Relaxed surfaces of Ca4Fe9O17 (C2)

Miller indices refer to the conventional cell with roughly a = 10.6 Å, b = 6.1 Å, c = 11.6 Å, beta = 98.7°. A slab's termination, or an adsorbate's site, needn't be the most stable one. Unless it was free, the lattice is the bulk crystal's, which may come from another functional.

A (001) slab with Fe6O4 beyond the crystal's formula (Ca8Fe24O38, net moment 32.4 μB), relaxed in r2SCAN:
70
Lattice="5.9717 0 0 0 10.3648 0 0 0 26.7921" pbc="T T F"
O 2.891 9.502 7.288
O 0.166 0.73 7.513
O 2.945 2.452 7.515
O 2.962 6.15 7.458
O 0.009 7.944 7.498
Fe 1.89 7.819 7.741
Fe 2.027 0.757 7.77
Fe 2.561 4.317 7.839
Fe 4.756 9.668 7.818
Fe 4.751 1.934 7.881
Fe 4.752 6.588 7.863
O 5.143 2.765 9.571
O 1.785 4.324 9.553
O 5.08 5.881 9.611
O 2.088 0.658 9.698
O 2.093 7.965 9.687
O 4.701 9.508 9.703
Fe 0.015 4.313 10.212
Fe 2.956 9.473 10.383
Ca 3.002 2.585 10.626
Ca 0.007 0.841 10.677
Ca 2.983 6.035 10.688
Ca 5.97 7.777 10.67
O 5.967 4.339 12.111
O 2.974 9.508 12.24
O 1.501 1.748 12.277
O 4.441 1.676 12.263
O 3.021 4.311 12.265
O 1.448 6.857 12.309
O 4.483 6.924 12.311
O 0.038 9.493 12.29
Fe 5.949 2.623 13.231
Fe 2.962 7.766 13.306
Fe 1.482 0 13.396
Fe 4.507 0 13.396
Fe 1.49 5.182 13.396
Fe 4.496 5.182 13.396
Fe 2.962 2.599 13.486
Fe 5.949 7.741 13.561
O 0.038 0.872 14.502
O 4.483 3.441 14.481
O 1.448 3.508 14.483
O 3.021 6.054 14.527
O 1.501 8.617 14.516
O 4.441 8.689 14.529
O 2.974 0.857 14.552
O 5.967 6.026 14.681
Ca 5.97 2.588 16.122
Ca 2.983 4.33 16.104
Ca 0.007 9.524 16.115
Ca 3.002 7.78 16.166
Fe 2.956 0.892 16.409
Fe 0.015 6.052 16.58
O 4.701 0.857 17.089
O 2.093 2.4 17.105
O 2.088 9.707 17.094
O 5.08 4.484 17.181
O 1.785 6.04 17.239
O 5.143 7.6 17.221
Fe 4.752 3.777 18.929
Fe 4.751 8.431 18.911
Fe 4.756 0.697 18.974
Fe 2.561 6.047 18.953
Fe 2.027 9.608 19.022
Fe 1.89 2.546 19.051
O 0.009 2.421 19.294
O 2.962 4.215 19.334
O 2.945 7.913 19.277
O 0.166 9.635 19.279
O 2.891 0.863 19.504

A (001) slab with Fe6O4 beyond the crystal's formula (Ca8Fe24O38, net moment 32.7 μB), relaxed in r2SCAN:
70
Lattice="5.9717 0 0 0 10.3648 0 0 0 26.7921" pbc="T T F"
O 5.955 4.485 7.249
O 2.966 9.318 7.226
O 5.923 0.763 7.463
O 3.165 6.192 7.501
O 5.867 7.798 7.527
Fe 4.807 9.465 7.719
Fe 1.726 0.22 7.773
Fe 5.69 2.637 7.765
Fe 1.73 5.05 7.8
Fe 5.021 6.081 7.769
Fe 1.839 7.665 7.801
O 2.089 0.656 9.611
O 5.175 2.791 9.583
O 1.785 4.372 9.591
O 5.079 5.86 9.693
O 2.083 7.956 9.704
O 4.692 9.497 9.666
Fe 0.034 4.323 10.333
Fe 2.963 9.479 10.359
Ca 5.962 0.828 10.648
Ca 3.001 2.595 10.554
Ca 2.996 6.048 10.698
Ca 5.95 7.778 10.661
O 1.495 1.747 12.247
O 4.434 1.672 12.24
O 5.966 4.342 12.191
O 2.966 9.51 12.226
O 3.024 4.309 12.254
O 1.448 6.866 12.318
O 4.474 6.938 12.325
O 0.029 9.491 12.291
Fe 5.946 2.595 13.245
Fe 2.956 7.78 13.333
Fe 1.481 0 13.396
Fe 4.49 0 13.396
Fe 1.512 5.182 13.396
Fe 4.473 5.182 13.396
Fe 2.956 2.584 13.459
Fe 5.946 7.77 13.547
O 0.029 0.873 14.501
O 4.474 3.426 14.467
O 1.448 3.499 14.474
O 3.024 6.056 14.538
O 1.495 8.618 14.545
O 2.966 0.855 14.566
O 5.966 6.023 14.601
O 4.434 8.693 14.552
Ca 5.95 2.587 16.131
Ca 2.996 4.317 16.094
Ca 5.962 9.537 16.144
Ca 3.001 7.77 16.238
Fe 2.963 0.886 16.433
Fe 0.034 6.042 16.459
O 4.692 0.868 17.127
O 2.083 2.409 17.088
O 5.079 4.504 17.099
O 1.785 5.993 17.201
O 5.175 7.574 17.209
O 2.089 9.709 17.182
Fe 1.839 2.7 18.991
Fe 5.021 4.284 19.023
Fe 1.73 5.315 18.992
Fe 5.69 7.728 19.027
Fe 1.726 10.144 19.019
Fe 4.807 0.9 19.073
O 5.867 2.566 19.265
O 3.165 4.173 19.292
O 5.923 9.602 19.329
O 5.955 5.88 19.543
O 2.966 1.047 19.566

A (001) slab with Fe3O beyond the crystal's formula (Ca4Fe12O18, net moment 16.5 μB), relaxed in r2SCAN:
34
Lattice="5.9717 0 0 -2.9858 5.1824 0 0 0 26.2902" pbc="T T F"
O 0.002 0.875 7.028
O 2.974 2.589 7.045
Fe 1.742 1.286 7.579
Fe -1.241 2.184 7.606
Fe 2.469 4.332 7.589
O -0.876 2.764 9.343
O 1.775 4.318 9.321
O 2.068 0.707 9.353
Fe -0.001 4.321 9.994
Ca 0.003 0.837 10.486
Ca 2.982 2.59 10.467
O -0.014 4.34 11.873
O 1.5 1.735 12.046
O 4.429 1.668 12.032
O 3.014 4.312 12.029
Fe -0.028 2.617 12.995
Fe 1.504 0 13.145
Fe 4.473 0 13.145
Fe 2.958 2.566 13.295
O -1.486 3.448 14.244
O 0.028 0.87 14.261
O 1.443 3.515 14.258
O 2.972 0.842 14.417
Ca -0.004 2.592 15.823
Ca 2.988 4.346 15.804
Fe 2.985 0.861 16.297
O 2.109 2.419 16.947
O -0.917 4.475 16.937
O 4.761 0.865 16.969
Fe 5.455 0.851 18.701
Fe 1.745 2.999 18.684
Fe -1.244 3.896 18.711
O -0.012 2.594 19.245
O 2.988 4.307 19.262

A (001) slab with Ca4FeO3 beyond the crystal's formula (Ca16Fe28O54, net moment 15.3 μB), relaxed in r2SCAN:
98
Lattice="5.9717 0 0 0 10.3648 0 0 0 35.3583" pbc="T T F"
O 0.798 9.322 8.085
O 5.309 6.276 8.694
O 4.775 2.564 9.033
Fe 0.126 7.931 9.05
Ca 0.142 4.296 9.177
Ca 2.722 9.499 9.229
Ca 5.9 0.653 9.375
O 2.069 1.195 9.641
Ca 3.32 6.17 9.595
Fe 3.163 2.639 9.903
O 2.235 4.278 9.956
O 1.734 7.594 10.029
O 4.82 9.01 10.017
O 5.798 4.373 11.488
O 2.715 9.55 11.631
O 0.183 1.196 11.701
O 3.364 2.356 11.826
Fe 1.822 4.662 11.929
O 3.184 6.111 11.892
Fe 4.631 9.066 11.946
Fe 2.022 0.905 11.961
Fe 1.964 7.758 11.988
Fe 5.165 2.654 12.176
O 5.957 7.621 12.239
Fe 5.074 5.986 12.259
O 1.759 4.339 13.816
O 4.684 9.543 13.83
O 2.064 0.717 13.931
O 2.157 7.972 13.92
O 5.182 2.791 14.029
O 5.08 5.764 14.144
Fe 2.964 9.537 14.579
Fe 0.103 4.286 14.725
Ca 5.967 7.795 14.82
Ca 5.967 0.801 14.931
Ca 2.993 2.598 14.886
Ca 2.97 6.045 14.934
O 3 4.313 16.547
O 1.436 6.865 16.542
O 0.017 9.485 16.547
O 2.957 9.529 16.466
O 4.43 1.673 16.569
O 1.478 1.754 16.583
O 0.004 4.311 16.565
O 4.456 6.943 16.584
Fe 5.929 2.573 17.608
Fe 2.94 7.795 17.553
Fe 1.482 0 17.679
Fe 4.461 0 17.679
Fe 1.524 5.182 17.679
Fe 4.448 5.182 17.679
Fe 2.94 2.57 17.805
Fe 5.929 7.792 17.75
O 0.017 0.88 18.812
O 4.456 3.421 18.775
O 1.436 3.5 18.816
O 0.004 6.053 18.793
O 3 6.052 18.811
O 1.478 8.611 18.776
O 4.43 8.692 18.789
O 2.957 0.836 18.892
Ca 2.97 4.32 20.425
Ca 5.967 9.564 20.428
Ca 5.967 2.569 20.539
Ca 2.993 7.767 20.472
Fe 0.103 6.079 20.633
Fe 2.964 0.828 20.779
O 5.08 4.601 21.214
O 5.182 7.574 21.329
O 2.157 2.393 21.438
O 2.064 9.647 21.427
O 4.684 0.822 21.529
O 1.759 6.026 21.542
O 5.957 2.744 23.12
Fe 5.074 4.379 23.1
Fe 5.165 7.711 23.182
Fe 4.631 1.299 23.412
Fe 1.964 2.607 23.37
Fe 1.822 5.703 23.429
Fe 2.022 9.46 23.397
O 3.184 4.254 23.467
O 3.364 8.009 23.532
O 2.715 0.815 23.727
O 0.183 9.168 23.657
O 5.798 5.992 23.87
O 4.82 1.355 25.341
O 1.734 2.77 25.329
O 2.235 6.087 25.403
Fe 3.163 7.726 25.455
O 2.069 9.17 25.717
Ca 3.32 4.195 25.763
Ca 5.9 9.712 25.983
Ca 2.722 0.865 26.129
Ca 0.142 6.069 26.181
Fe 0.126 2.434 26.309
O 4.775 7.801 26.325
O 5.309 4.089 26.664
O 0.798 1.043 27.273

A (001) slab with Fe3O3 beyond the crystal's formula (Ca4Fe12O20, net moment 17.7 μB), relaxed in r2SCAN:
36
Lattice="5.9717 0 0 -2.9858 5.1824 0 0 0 26.7921" pbc="T T F"
O 0.035 4.375 7.342
O 0.018 0.789 7.514
O 2.923 2.581 7.57
Fe 2.004 0.787 7.734
Fe -0.978 2.573 7.786
Fe 1.958 4.297 7.76
O 2.085 0.661 9.679
O -0.857 2.797 9.666
O 1.744 4.32 9.655
Fe -0.004 4.324 10.355
Ca 0 0.845 10.645
Ca 2.981 2.583 10.599
O -0.014 4.336 12.22
O 4.434 1.677 12.279
O 1.486 1.752 12.29
O 3.015 4.31 12.275
Fe -0.032 2.594 13.287
Fe 1.477 0 13.396
Fe 4.496 0 13.396
Fe 2.954 2.588 13.505
O 0.029 0.873 14.517
O -1.5 3.43 14.502
O 1.449 3.506 14.513
O 2.972 0.846 14.572
Ca 2.986 4.337 16.147
Ca -0.005 2.6 16.193
Fe 2.982 0.858 16.437
O 4.73 0.863 17.137
O 2.129 2.385 17.126
O -0.901 4.521 17.113
Fe 4.944 0.886 19.032
Fe 2.008 2.609 19.006
Fe -0.982 4.395 19.058
O -0.063 2.601 19.222
O 3.004 4.394 19.278
O 3.02 0.807 19.45

A (001) slab with Ca4Fe5O9 beyond the crystal's formula (Ca8Fe14O26, net moment 8 μB), relaxed in r2SCAN:
48
Lattice="5.9717 0 0 -2.9858 5.1824 0 0 0 31.9868" pbc="T T F"
O -1.271 2.436 7.292
O 2.102 3.957 7.289
Ca -0.016 4.166 7.565
Ca -0.057 0.721 7.69
O 2.077 0.922 7.961
Fe 3.018 2.543 8.013
O 0.097 4.189 9.864
O -0.036 0.821 9.999
O 3.094 2.658 9.985
Fe 2.027 0.743 10.119
Fe -0.898 2.545 10.432
Fe 1.998 4.271 10.405
O 2.069 0.664 12.152
O -0.884 2.804 12.304
O 1.725 4.334 12.286
Fe -0.043 4.367 12.933
Ca 2.949 2.567 13.219
Ca 0.007 0.844 13.251
O -0.034 4.351 14.806
O 1.476 1.746 14.878
O 4.419 1.676 14.886
O 3.004 4.308 14.88
Fe -0.044 2.602 15.87
Fe 1.465 0 15.993
Fe 4.482 0 15.993
Fe 2.942 2.581 16.117
O 0.018 0.875 17.107
O -1.51 3.436 17.109
O 1.433 3.506 17.101
O 2.951 0.832 17.181
Ca 2.993 4.339 18.736
Ca -0.037 2.615 18.768
Fe 2.943 0.815 19.054
O 4.711 0.848 19.701
O 2.102 2.378 19.683
O -0.917 4.518 19.835
Fe 4.984 0.912 21.582
Fe 2.088 2.637 21.555
Fe -0.959 4.44 21.868
O 0.108 2.524 22.002
O 2.95 4.361 21.988
O 3.083 0.993 22.123
Fe 0.032 2.639 23.973
O -0.909 4.26 24.026
Ca 2.929 4.462 24.296
Ca 2.97 1.016 24.421
O 5.088 1.226 24.698
O 1.715 2.747 24.694

A (001) slab with Fe6O8 beyond the crystal's formula (Ca8Fe24O42, net moment 36 μB), relaxed in r2SCAN:
74
Lattice="5.9717 0 0 0 10.3648 0 0 0 30.1364" pbc="T T F"
O 5.608 4.192 8.953
O 3.098 6.202 9.034
O 0.824 9.307 8.989
O 3.315 9.498 9.007
O 0.484 6.71 9.079
Fe 1.979 0.543 9.44
O 3.08 2.064 9.352
Fe 1.559 5.097 9.444
Fe 4.877 5.835 9.393
Fe 2.027 7.846 9.382
O 0.015 1.19 9.522
Fe 5.079 9.813 9.467
Fe 4.807 2.631 9.55
O 1.642 4.421 11.245
O 2.149 7.933 11.313
O 4.773 9.481 11.34
O 2.045 0.526 11.412
O 4.971 2.894 11.449
O 4.976 5.886 11.357
Fe 5.903 4.379 12.034
Fe 3.017 9.426 12.036
Ca 2.835 2.58 12.146
Ca 5.917 0.885 12.279
Ca 0.008 7.768 12.293
Ca 2.946 6.025 12.357
O 4.374 1.672 13.94
O 1.434 1.759 13.932
O 2.963 4.302 13.934
O 5.924 4.356 13.899
O 2.943 9.49 13.91
O 1.423 6.873 13.978
O 4.438 6.938 13.988
O 5.963 9.495 13.967
Fe 5.892 2.589 14.934
Fe 2.921 7.779 15.019
Fe 1.439 0 15.068
Fe 4.46 0 15.068
Fe 2.921 2.586 15.117
Fe 1.463 5.182 15.068
Fe 4.422 5.182 15.068
Fe 5.892 7.776 15.202
O 4.438 3.427 16.148
O 2.943 0.875 16.226
O 5.963 0.87 16.17
O 1.423 3.492 16.158
O 5.924 6.009 16.237
O 2.963 6.062 16.202
O 1.434 8.606 16.205
O 4.374 8.693 16.197
Ca 0.008 2.597 17.843
Ca 2.946 4.34 17.779
Ca 5.917 9.48 17.857
Ca 2.835 7.784 17.991
Fe 3.017 0.939 18.101
Fe 5.903 5.986 18.103
O 4.971 7.471 18.688
O 2.045 9.839 18.724
O 4.773 0.883 18.796
O 2.149 2.432 18.823
O 4.976 4.479 18.78
O 1.642 5.943 18.892
Fe 4.807 7.734 20.586
O 0.015 9.175 20.615
Fe 5.079 0.551 20.669
Fe 4.877 4.529 20.744
Fe 1.559 5.267 20.693
Fe 1.979 9.822 20.697
Fe 2.027 2.519 20.754
O 3.08 8.301 20.784
O 3.315 0.867 21.129
O 0.824 1.058 21.148
O 0.484 3.654 21.057
O 3.098 4.163 21.103
O 5.608 6.173 21.183

A (001) slab with Fe4O4 beyond the crystal's formula (Ca8Fe22O38, net moment 44.4 μB), relaxed in r2SCAN:
68
Lattice="5.9717 0 0 0 10.3648 0 0 0 26.7921" pbc="T T F"
O 3.019 9.571 7.351
O 0.097 0.836 7.46
O 2.926 2.436 7.466
O 2.488 6.128 7.607
O 0.192 8.305 7.701
Fe 1.992 0.77 7.77
Fe 2.398 4.294 7.822
Fe 2.004 7.878 7.818
Fe 4.749 2.121 7.891
Fe 4.916 9.631 7.851
O 5.076 2.7 9.619
O 1.753 4.173 9.592
O 2.051 0.67 9.697
O 2.194 8.041 9.716
O 4.691 9.6 9.732
O 5.104 5.784 9.759
Fe 5.955 4.289 10.221
Ca 3.002 6.001 10.467
Ca 5.949 7.718 10.461
Fe 2.972 9.545 10.457
Ca 2.979 2.57 10.665
Ca 0.013 0.839 10.752
O 0.007 4.298 12.147
O 3.016 4.322 12.231
O 1.451 6.881 12.247
O 1.508 1.718 12.341
O 4.441 1.66 12.32
O 4.459 6.972 12.265
O 0.031 9.489 12.338
O 2.968 9.533 12.316
Fe 5.956 2.623 13.26
Fe 1.508 5.181 13.294
Fe 4.474 5.195 13.285
Fe 2.946 7.745 13.312
Fe 4.494 0.002 13.498
Fe 2.97 2.56 13.532
Fe 5.932 7.802 13.48
Fe 1.488 10.353 13.507
O 1.456 3.522 14.472
O 4.494 3.465 14.451
O 5.954 6.014 14.476
O 3.017 6.059 14.454
O 1.473 8.576 14.527
O 4.437 8.666 14.545
O 0.03 0.86 14.561
O 2.993 0.884 14.645
Ca 2.999 4.343 16.04
Ca 5.965 2.613 16.127
Fe 5.957 6.003 16.336
Ca 2.963 7.829 16.331
Ca 0.016 9.547 16.325
Fe 2.97 0.893 16.571
O 2.118 9.764 17.033
O 5.037 4.512 17.095
O 1.705 5.947 17.06
O 5.18 7.507 17.076
O 4.738 1.009 17.201
O 2.09 2.482 17.173
Fe 1.763 3.062 18.901
Fe 1.931 5.916 18.941
Fe 5.384 0.888 18.97
Fe 4.978 4.412 19.022
Fe 4.99 7.669 18.974
O 3.178 7.242 19.091
O 5.474 9.419 19.185
O 5.912 2.747 19.326
O 3.083 4.347 19.332
O 0.033 5.976 19.441

A (001) slab with Ca2Fe15O21 beyond the crystal's formula (Ca14Fe42O72, net moment 64 μB), relaxed in r2SCAN:
128
Lattice="5.9717 0 0 0 10.3648 0 0 0 38.056" pbc="T T F"
O 2.957 9.566 7.315
O 0.035 0.732 7.391
O 2.903 2.42 7.448
O 3.012 6.148 7.393
O 0.05 7.961 7.592
Fe 1.934 0.777 7.77
Fe 2.039 7.831 7.826
Fe 4.866 9.563 7.825
Fe 4.724 2.095 7.9
Fe 2.547 4.298 7.857
Fe 4.774 6.574 7.877
O 5.325 2.815 9.451
O 1.697 4.563 9.45
O 1.894 0.5 9.619
O 5.073 5.921 9.635
O 2.185 7.97 9.702
O 4.698 9.562 9.707
Fe 0.04 4.341 10.209
Fe 2.957 9.554 10.404
Ca 0.024 7.823 10.638
Ca 5.945 0.976 10.7
Ca 3.01 5.96 10.672
O 5.966 4.355 12.143
O 4.491 1.686 12.346
O 2.993 4.394 12.327
O 1.457 6.904 12.304
O 4.484 6.968 12.312
O 0.021 9.515 12.341
O 2.971 9.532 12.272
O 1.445 1.717 12.356
Fe 2.977 2.624 13.209
Fe 5.959 2.66 13.309
Fe 2.959 7.789 13.317
Fe 1.492 5.209 13.394
Fe 4.478 5.205 13.396
Fe 1.477 0.028 13.455
Fe 4.498 0.033 13.458
Fe 5.939 7.805 13.545
O 4.459 3.454 14.435
O 2.98 0.888 14.533
O 1.438 3.522 14.456
O 3.015 6.086 14.509
O 1.488 8.623 14.527
O 4.426 8.699 14.539
O 0.027 0.876 14.56
O 5.957 6.045 14.555
Ca 2.97 4.313 16.113
Ca 5.961 9.524 16.228
Ca 5.959 2.606 16.262
Ca 2.974 7.774 16.286
Fe 2.976 0.888 16.414
Fe 5.964 6.041 16.447
O 4.698 0.847 17.116
O 2.148 2.405 17.097
O 5.024 4.549 17.057
O 1.725 5.983 17.106
O 5.149 7.573 17.11
O 2.074 9.749 17.074
O 5.943 2.642 18.777
O 2.95 7.802 18.764
Fe 4.954 0.888 19.029
Fe 1.975 2.599 19.025
O 3.011 4.322 19.028
Fe 4.972 4.322 19.028
Fe 1.975 6.045 19.031
Fe 4.954 7.757 19.027
O 0.024 9.505 19.028
Fe 2.005 9.505 19.028
O 2.95 0.843 19.292
O 5.943 6.003 19.279
O 5.149 1.072 20.946
O 4.698 7.798 20.94
O 1.725 2.662 20.95
O 5.024 4.096 20.999
O 2.148 6.239 20.959
O 2.074 9.261 20.982
Fe 5.964 2.604 21.609
Fe 2.976 7.756 21.642
Ca 2.974 0.871 21.77
Ca 5.959 6.038 21.794
Ca 5.961 9.485 21.828
Ca 2.97 4.332 21.943
O 1.488 0.022 23.529
O 3.015 2.559 23.547
O 5.957 2.6 23.501
O 0.027 7.769 23.496
O 2.98 7.757 23.523
O 4.426 10.311 23.517
O 1.438 5.123 23.6
O 4.459 5.191 23.621
Fe 5.939 0.84 24.511
Fe 1.477 8.617 24.601
Fe 4.498 8.612 24.598
Fe 2.959 0.856 24.739
Fe 1.492 3.436 24.662
Fe 4.478 3.44 24.66
Fe 5.959 5.985 24.747
Fe 2.977 6.021 24.847
O 4.484 1.677 25.744
O 2.993 4.251 25.729
O 1.445 6.928 25.7
O 4.491 6.959 25.71
O 0.021 9.495 25.715
O 1.457 1.741 25.752
O 2.971 9.478 25.784
O 5.966 4.29 25.913
Ca 0.024 0.822 27.418
Ca 3.01 2.685 27.384
Ca 5.945 7.669 27.356
Fe 2.957 9.456 27.652
Fe 0.04 4.304 27.847
O 4.698 9.447 28.349
O 2.185 0.675 28.354
O 5.073 2.724 28.421
O 1.894 8.145 28.437
O 1.697 4.082 28.606
O 5.325 5.83 28.605
Fe 2.039 0.814 30.23
Fe 4.774 2.071 30.179
Fe 2.547 4.347 30.199
Fe 4.724 6.55 30.156
Fe 4.866 9.447 30.231
Fe 1.934 7.868 30.286
O 0.05 0.683 30.464
O 2.903 6.225 30.608
O 3.012 2.497 30.664
O 0.035 7.913 30.665
O 2.957 9.443 30.741
